Relaxed surfaces of BaBeO2 (R-3c)

Miller indices refer to the conventional cell with roughly a = 13.0 Å, c = 7.0 Å. A slab's termination, or an adsorbate's site, needn't be the most stable one. Unless it was free, the lattice is the bulk crystal's, which may come from another functional.

A (10-11) slab (12 Ba, 12 Be and 24 O atoms), relaxed in r2SCAN:
48
Lattice="7.9299 0 0 -2.7957 7.4207 0 0 0 28.0768" pbc="T T F"
O 4.435 3.804 8.365
Be 4.526 5.279 8.75
O 3.264 6.137 8.935
Ba 0.772 6.168 9.177
Ba 2.699 2.537 9.328
O -1.982 5.792 9.26
Be 6.173 0.105 9.548
Ba 6.384 3.135 9.692
O 4.861 0.93 9.781
O 7.538 0.714 9.99
Be -2.015 7.118 10.03
O 0.929 4.082 10.81
O 2.029 0.098 10.883
O 3.378 3.52 11.717
Be 2.166 4.488 11.677
Ba 4.235 1.03 12.311
Ba 0.322 1.562 12.439
O 5.935 3.167 12.452
Be 4.641 4.034 12.465
O 2.096 5.796 12.515
Ba -0.585 5.455 12.761
O 4.693 5.378 13.223
Be 3.419 6.25 13.189
O 6.268 0.208 13.908
O 2.119 0.453 14.169
Be 2.172 1.832 14.888
O 0.899 2.704 14.854
Ba 6.177 2.627 15.316
O 3.495 2.286 15.561
Be 0.95 4.047 15.612
O -0.343 4.915 15.625
Ba 5.27 6.52 15.638
Ba 1.357 7.052 15.766
Be 3.425 3.594 16.4
O 2.214 4.562 16.359
O 6.358 0.563 17.194
O 4.662 4 17.267
Be -0.324 0.963 18.046
O -1.946 7.367 18.087
O 0.731 7.152 18.296
Ba -0.793 4.947 18.385
Be 2.214 0.555 18.529
Ba 2.892 5.545 18.749
O -0.356 2.29 18.817
Ba 4.82 1.914 18.9
O 2.328 1.945 19.142
Be 1.065 2.803 19.327
O 1.157 4.277 19.712

A (01-12) slab (18 Ba, 18 Be and 36 O atoms), relaxed in r2SCAN:
72
Lattice="7.9299 0 0 0 13.0424 0 0 0 26.0848" pbc="T T F"
Ba 2.471 2.707 8.094
Ba 6.436 3.814 8.094
O 4.88 1.859 8.681
O 0.915 4.662 8.681
Be 6.108 0.915 8.978
Be 2.143 5.606 8.978
O 7.506 1.671 9.129
O 3.541 4.85 9.129
O 2.026 7.107 9.186
O 5.991 12.456 9.186
Ba 7.461 7.521 9.473
Be 3.248 8.005 9.54
Be 7.213 11.558 9.54
Ba 3.496 12.042 9.473
Be 0.697 0.756 9.775
Be 4.662 5.765 9.775
O 4.642 7.282 9.831
O 3.164 9.526 9.813
O 7.129 10.038 9.813
O 0.677 12.282 9.831
O 1.971 1.551 10.257
O 5.936 4.971 10.257
Ba 4.233 2.974 11.156
Ba 0.268 3.547 11.156
Ba 5.194 9.439 11.446
Ba 1.229 10.125 11.446
O 7.63 7.943 12.098
O 3.665 11.621 12.098
Be 0.984 7.217 12.595
Be 4.949 12.347 12.595
O 4.867 0.867 12.691
O 0.902 5.655 12.691
Ba 2.211 0.576 13.042
Be 6.176 1.579 13.042
O 6.176 3.138 13.042
O 2.211 3.384 13.042
Be 2.211 4.943 13.042
Ba 6.176 5.945 13.042
O 2.211 8.034 13.042
O 6.176 11.529 13.042
O 7.485 0.867 13.394
O 3.521 5.655 13.394
Be 3.438 7.217 13.49
Be 7.403 12.347 13.49
O 4.722 7.943 13.987
O 0.757 11.621 13.987
Ba 7.158 9.439 14.639
Ba 3.193 10.125 14.639
Ba 0.19 2.974 14.929
Ba 4.155 3.547 14.929
O 2.451 1.551 15.828
O 6.416 4.971 15.828
Be 3.725 0.756 16.31
Be 7.69 5.765 16.31
O 7.71 7.282 16.254
O 1.258 9.526 16.272
O 5.223 10.038 16.272
O 3.745 12.282 16.254
Be 1.174 8.005 16.545
Be 5.139 11.558 16.545
Ba 4.891 7.521 16.612
Ba 0.926 12.042 16.612
O 2.396 7.107 16.899
O 6.361 12.456 16.899
O 4.846 1.671 16.956
O 0.881 4.85 16.956
Be 6.245 0.915 17.107
Be 2.28 5.606 17.107
O 7.472 1.859 17.404
O 3.507 4.662 17.404
Ba 1.951 2.707 17.991
Ba 5.916 3.814 17.991

A (0001) slab (30 Ba, 30 Be and 60 O atoms), relaxed in r2SCAN:
120
Lattice="13.0424 0 0 6.5212 11.2951 0 0 0 26.9878" pbc="T T F"
Be 12.315 1.364 8.024
Be 18.746 9.984 8.024
Be 8.066 11.243 8.024
O 11.489 0.033 8.09
O 0.805 1.329 8.09
Ba 10.308 4.859 8.069
Ba 16.723 6.497 8.069
O 7.269 9.933 8.09
Ba 12.097 11.234 8.069
O 3.116 -0.001 8.191
O 11.485 2.699 8.191
O 4.962 8.597 8.191
O 12.358 6.113 9.015
O 14.612 7.645 9.015
O 12.158 8.831 9.015
Be 13.906 6.255 9.119
Be 11.507 7.42 9.119
Be 13.715 8.915 9.119
Ba 9.57 1.174 9.163
Ba 2.753 2.42 9.163
Ba 7.241 7.701 9.163
O 14.838 5.04 9.321
O 9.988 7.22 9.321
O 14.301 10.33 9.321
O 7.269 2.39 10.068
O 4.957 3.805 10.068
O 7.338 5.1 10.068
Be 5.729 2.471 10.183
Be 8.038 3.726 10.183
Be 5.796 5.098 10.183
O 4.96 1.13 10.333
O 9.583 3.73 10.333
O 5.02 6.434 10.333
Ba 12.598 3.717 10.355
Ba 16.566 9.052 10.355
Ba 9.963 9.821 10.355
O 9.971 0.108 11.636
O 1.629 2.606 11.636
O 7.964 8.581 11.636
Ba 7.095 0.102 11.654
Be 11.533 0.056 11.732
Be 0.803 1.279 11.732
Ba 3.062 5.099 11.654
Ba 9.406 6.093 11.654
Be 7.227 9.96 11.732
O 12.307 1.395 11.778
O 18.723 9.961 11.778
O 8.097 11.234 11.778
O 11.543 4.84 12.807
Be 12.303 6.194 12.807
O 13.857 6.178 12.839
O 11.465 7.5 12.839
Be 14.57 7.558 12.807
O 16.122 7.577 12.807
Be 12.255 8.839 12.807
O 13.806 8.911 12.839
O 11.462 10.174 12.807
Ba 3.601 1.282 12.89
Ba 10.131 2.477 12.89
Ba 5.831 7.535 12.89
O 5.758 2.384 14.149
O 8.099 3.795 14.149
Ba 13.732 3.76 14.098
O 5.707 5.117 14.149
Ba 9.432 8.818 14.098
Ba 15.963 10.013 14.098
O 8.101 1.121 14.181
Be 7.309 2.456 14.181
O 3.442 3.719 14.181
Be 4.994 3.737 14.181
Be 7.261 5.101 14.181
O 8.021 6.455 14.181
O 11.467 0.061 15.21
O 0.841 1.334 15.21
O 7.256 9.9 15.21
Be 12.336 1.335 15.256
Ba 10.157 5.202 15.334
Ba 16.501 6.196 15.334
Be 18.761 10.016 15.256
Be 8.03 11.239 15.256
Ba 12.469 11.193 15.334
O 11.6 2.714 15.352
O 17.935 8.689 15.352
O 9.593 11.187 15.352
Ba 9.601 1.474 16.633
Ba 2.997 2.243 16.633
Ba 6.965 7.578 16.633
O 14.544 4.861 16.655
O 9.98 7.565 16.655
O 14.603 10.165 16.655
Be 13.768 6.197 16.805
Be 11.525 7.569 16.805
Be 13.834 8.825 16.805
O 12.226 6.195 16.92
O 14.607 7.49 16.92
O 12.294 8.905 16.92
O 5.262 0.965 17.667
O 9.576 4.075 17.667
O 4.726 6.255 17.667
Ba 12.323 3.594 17.824
Ba 16.811 8.875 17.824
Ba 9.994 10.121 17.824
Be 5.848 2.38 17.869
Be 8.057 3.875 17.869
Be 5.658 5.04 17.869
O 7.406 2.464 17.973
O 4.952 3.65 17.973
O 7.206 5.182 17.973
O 9.926 0.001 18.796
O 1.559 2.699 18.796
O 8.079 8.596 18.796
Ba 7.467 0.061 18.919
O 12.294 1.362 18.898
Ba 2.841 4.798 18.919
Ba 9.256 6.436 18.919
O 18.758 9.966 18.898
O 8.074 11.262 18.898
Be 11.498 0.052 18.964
Be 0.818 1.312 18.964
Be 7.248 9.931 18.964
